Relaxed structures: Pm-3m Ba3SnO(110) on Im-3m Mo(110)

1 cell of Ba3SnO(110) on 6 of Mo(110), with [001] along [1-1-1]; the film is strained by +0.3% and +0.3% in the plane and −0.1% along its normal. The learned potential PET-MAD placed the film on the substrate, for up to three pairs of terminations. DFT then relaxed up to 6 Å on each side of the interface, with the rest of the substrate held and the rest of the film rigid, and the same atoms of each slab alone.

The interface (9 Ba, 36 Mo, 3 O and 3 Sn atoms), relaxed in r2SCAN+rVV10:
51
Lattice="-5.4539 0 0 0 -7.713 0 0 0 38.4" pbc="T T F"
Mo -4.546 -6.425 7.182
Mo -1.819 -6.425 7.182
Mo -2.728 -3.854 7.182
Mo -0.001 -3.854 7.182
Mo -3.637 -1.283 7.182
Mo -0.91 -1.283 7.182
Mo -3.636 -5.142 9.302
Mo -0.909 -5.142 9.302
Mo -4.545 -2.571 9.302
Mo -1.818 -2.571 9.302
Mo -2.727 0 9.302
Mo 0 0 9.302
Mo -4.545 -6.428 11.528
Mo -1.818 -6.428 11.528
Mo -2.727 -3.857 11.528
Mo 0 -3.857 11.528
Mo -3.636 -1.286 11.528
Mo -0.909 -1.286 11.528
Mo -0.012 -7.709 13.749
Mo -1.817 -2.578 13.739
Mo -2.736 -7.708 13.755
Mo -3.633 -5.15 13.755
Mo -0.905 -5.144 13.755
Mo -4.543 -2.572 13.75
Mo -3.651 -1.295 15.944
Mo -4.547 -6.42 15.995
Mo -1.833 -6.421 15.982
Mo -5.434 -3.854 15.976
Mo -2.713 -3.867 15.994
Mo -0.926 -1.283 15.968
Mo -4.552 -2.598 18.103
Mo -1.834 -2.571 18.095
Mo -2.758 -0.009 18.142
Mo -0.031 -0.008 18.09
Mo -3.631 -5.147 18.236
Mo -0.857 -5.112 18.174
Sn -1.871 -6.408 20.491
Ba -4.614 -0.656 20.934
Ba -1.999 -3.129 21.325
O -5 -2.878 22.336
Ba -4.906 -5.045 23.56
Ba -5.077 -1.447 24.294
O -5.021 -6.874 25.932
Ba -2.294 -6.874 25.932
Sn -2.294 -3.018 25.932
Ba -5.021 -1.306 27.63
Ba -5.021 -5.11 28.058
Sn -2.296 -6.989 29.603
O -5.023 -2.657 29.814
Ba -2.299 -3.164 29.902
Ba -5.025 -0.608 31.261

The strained slab of Pm-3m Ba3SnO(110) alone (9 Ba, 3 O and 3 Sn atoms), relaxed in r2SCAN+rVV10:
15
Lattice="-5.4539 0 0 0 -7.713 0 0 0 24" pbc="T T F"
Ba -5.062 -0.601 6.631
Ba -2.344 -3.215 8.09
O -5.047 -2.652 8.1
Sn -2.336 -7.019 8.359
Ba -5.064 -5.102 10.031
Ba -5.061 -1.274 10.219
O -5.061 -6.907 12.03
Ba -2.335 -6.907 12.03
Sn -2.335 -3.05 12.03
Ba -5.061 -1.338 13.728
Ba -5.061 -5.142 14.156
Sn -2.336 -7.021 15.701
O -5.063 -2.69 15.912
Ba -2.34 -3.196 16
Ba -5.066 -0.64 17.358
